Relaxed structures: C2/c Nb2O5(100) on R-3m Sr3P2O8(0001)

2 cells of Nb2O5(100) on 2 of Sr3P2O8(0001), with [001] along [1-210]; the film is strained by −3.3% and −4.6% in the plane and +3.2% along its normal. The learned potential PET-MAD placed the film on the substrate, for up to three pairs of terminations. DFT then relaxed up to 6 Å on each side of the interface, with the rest of the substrate held and the rest of the film rigid, and the same atoms of each slab alone.

The interface (24 Nb, 108 O, 12 P and 18 Sr atoms), relaxed in r2SCAN+rVV10:
162
Lattice="5.3633 0 0 0 9.2895 0 0 0 51.84" pbc="T T F"
Sr 2.683 4.644 6.775
Sr 0.001 9.288 6.775
O 2.671 0.104 7.137
O 1.434 2.281 7.146
O 3.938 2.265 7.149
O 5.353 4.748 7.137
O 1.256 6.91 7.149
O 4.116 6.926 7.146
P 2.681 1.547 7.681
P 5.363 6.192 7.681
Sr 0.002 3.102 9.087
O 2.68 4.639 9.082
Sr 2.684 7.747 9.087
O 5.362 9.284 9.082
O 2.679 1.536 9.222
O 5.36 6.18 9.222
P 2.681 4.644 10.615
P 0 9.289 10.615
O 0.002 1.458 11.122
O 1.417 3.918 11.126
O 3.942 3.913 11.126
O 2.683 6.102 11.122
O 1.26 8.558 11.126
O 4.099 8.563 11.126
Sr 2.682 1.548 11.649
Sr 0 6.193 11.649
Sr 0 3.096 13.201
Sr 2.682 7.741 13.201
O 1.258 0.726 13.741
O 4.105 0.726 13.741
O 2.682 3.192 13.741
O 1.424 5.371 13.741
O 3.939 5.371 13.741
O 0 7.837 13.741
P 0 0 14.267
P 2.682 4.645 14.267
O 0 3.096 15.635
O 2.682 7.741 15.635
Sr 2.682 1.548 15.715
Sr 0 6.193 15.715
O 0 0 15.796
O 2.682 4.645 15.796
P 0 3.096 17.164
P 2.682 7.741 17.164
O 1.258 2.37 17.69
O 4.105 2.37 17.69
O 0 4.549 17.69
O 1.424 7.015 17.69
O 3.939 7.015 17.69
O 2.682 9.194 17.69
Sr 0 0 18.229
Sr 2.682 4.645 18.229
Sr 2.682 1.548 19.782
Sr 0 6.193 19.782
O 5.349 1.65 20.245
O 2.688 6.291 20.239
O 1.256 3.828 20.313
O 3.948 8.479 20.32
O 4.09 3.836 20.355
O 1.417 8.474 20.351
P 5.36 3.088 20.814
P 2.689 7.73 20.808
O 2.676 1.41 22.262
O 0.032 2.981 22.341
Sr 2.614 4.771 22.335
O 0.141 5.98 22.257
O 2.727 7.614 22.333
Sr 5.334 0.177 22.358
P 2.659 1.585 23.799
P 0 6.217 23.772
O 5.353 7.708 24.122
O 2.715 3.076 24.183
O 4.072 5.551 24.295
O 3.878 0.857 24.404
O 1.374 0.959 24.384
O 1.195 5.563 24.52
Sr 5.338 3.192 24.677
Sr 2.685 7.773 24.652
O 1.397 3.237 26.949
O 4.065 7.612 26.927
O 4.165 2.659 27.047
O 1.446 8.08 27.021
O 4.551 5.14 27.517
Nb 2.944 4.046 27.7
Nb 0.282 6.681 27.675
O 1.896 5.646 27.822
Nb 0.314 1.973 28.014
Nb 2.996 8.737 28.017
O 1.997 1.053 28.147
O 4.655 0.421 28.29
O 2.823 3.572 29.533
O 0.05 7.152 29.501
O 0.145 2.752 29.72
O 2.765 7.994 29.732
O 0.801 0.38 30.965
O 3.487 1.09 30.96
O 0.87 5.086 31.003
O 3.547 5.677 31.024
Nb 2.373 4.125 31.318
Nb 5.052 6.642 31.317
Nb 5.033 1.962 31.4
Nb 2.352 8.808 31.407
O 4.147 8.081 32.249
O 1.468 2.679 32.251
O 4.129 3.42 32.261
O 1.443 7.336 32.259
O 2.417 0.367 33.334
O 5.097 1.102 33.33
O 2.417 5.012 33.334
O 5.097 5.746 33.33
Nb 1.515 1.829 34.226
Nb 4.186 4.313 34.235
Nb 1.515 6.474 34.226
Nb 4.186 8.957 34.235
O 3.029 2.743 34.614
O 0.338 3.367 34.606
O 3.029 7.387 34.614
O 0.338 8.012 34.606
O 3.804 0.319 35.981
O 1.134 1.157 35.974
O 3.804 4.963 35.981
O 1.134 5.801 35.974
O 4.585 2.748 37.347
O 1.896 3.374 37.336
O 4.585 7.393 37.347
O 1.896 8.019 37.336
Nb 0.735 1.806 37.718
Nb 3.406 4.287 37.725
Nb 0.735 6.45 37.718
Nb 3.406 8.932 37.725
O 5.192 0.366 38.62
O 2.506 1.102 38.619
O 5.192 5.011 38.62
O 2.506 5.746 38.619
O 0.813 2.69 39.696
O 3.493 3.424 39.693
O 0.813 7.335 39.696
O 3.493 8.069 39.693
Nb 2.587 1.972 40.59
Nb 5.271 4.141 40.584
Nb 2.587 6.617 40.59
Nb 5.271 8.785 40.584
O 1.421 0.418 40.981
O 4.103 1.053 40.976
O 1.421 5.063 40.981
O 4.103 5.698 40.976
O 2.189 2.652 42.332
O 4.867 3.467 42.329
O 2.189 7.297 42.332
O 4.867 8.112 42.329
O 0.366 1.001 44.049
O 0.366 5.646 44.049
O 3.043 0.466 44.052
Nb 2.033 2.061 44.115
Nb 4.71 4.072 44.107
O 3.043 5.11 44.052
Nb 2.033 6.706 44.115
Nb 4.71 8.717 44.107
O 3.516 2.816 45.023
O 0.828 3.293 45.022
O 3.516 7.461 45.023
O 0.828 7.938 45.022

The strained slab of C2/c Nb2O5(100) alone (24 Nb and 60 O atoms), relaxed in r2SCAN+rVV10:
84
Lattice="5.3633 0 0 0 9.2895 0 0 0 32" pbc="T T F"
O 4.071 2.893 6.978
O 1.382 3.29 6.987
O 4.128 7.401 7.018
O 1.439 8.054 7.013
O 4.558 0.524 7.709
O 1.893 5.654 7.735
Nb 0.306 2.062 7.891
Nb 2.98 4.08 7.89
Nb 0.286 6.696 7.894
Nb 2.964 8.731 7.874
O 1.894 1.025 8.16
O 4.574 5.142 8.173
O 0.05 2.667 9.669
O 2.735 3.478 9.671
O 0.187 7.336 9.675
O 2.865 8.113 9.665
O 0.864 0.432 11.015
O 3.536 1.074 11.036
O 0.852 5.076 11.033
O 3.543 5.723 11.013
Nb 5.061 1.995 11.412
Nb 2.382 4.163 11.408
Nb 5.065 6.646 11.395
Nb 2.385 8.799 11.387
O 1.476 2.702 12.298
O 4.155 3.45 12.3
O 1.483 7.35 12.298
O 4.161 8.089 12.3
O 2.439 0.385 13.375
O 5.119 1.119 13.371
O 2.439 5.029 13.375
O 5.119 5.764 13.371
Nb 1.537 1.847 14.267
Nb 4.209 4.33 14.277
Nb 1.537 6.492 14.267
Nb 4.209 8.975 14.277
O 0.36 3.385 14.647
O 0.36 8.029 14.647
O 3.051 2.76 14.656
O 3.051 7.405 14.656
O 3.826 0.336 16.022
O 1.156 1.174 16.015
O 3.826 4.981 16.022
O 1.156 5.819 16.015
O 4.607 2.765 17.389
O 1.918 3.391 17.378
O 4.607 7.41 17.389
O 1.918 8.036 17.378
Nb 0.757 1.823 17.759
Nb 3.428 4.304 17.766
Nb 0.757 6.468 17.759
Nb 3.428 8.949 17.766
O 5.215 0.383 18.662
O 2.528 1.119 18.66
O 5.215 5.028 18.662
O 2.528 5.764 18.66
O 0.835 2.707 19.738
O 3.515 3.441 19.734
O 0.835 7.352 19.738
O 3.515 8.086 19.734
Nb 2.609 1.99 20.631
Nb 5.293 4.158 20.625
Nb 2.609 6.635 20.631
Nb 5.293 8.803 20.625
O 1.443 0.435 21.022
O 4.125 1.071 21.017
O 1.443 5.08 21.022
O 4.125 5.715 21.017
O 2.211 2.67 22.373
O 4.889 3.485 22.37
O 2.211 7.314 22.373
O 4.889 8.129 22.37
O 3.065 0.483 24.093
O 0.388 1.019 24.09
Nb 4.732 4.089 24.148
O 3.065 5.128 24.093
O 0.388 5.663 24.09
Nb 4.732 8.734 24.148
Nb 2.055 2.078 24.156
Nb 2.055 6.723 24.156
O 3.538 2.834 25.065
O 0.85 3.31 25.064
O 3.538 7.479 25.065
O 0.85 7.955 25.064
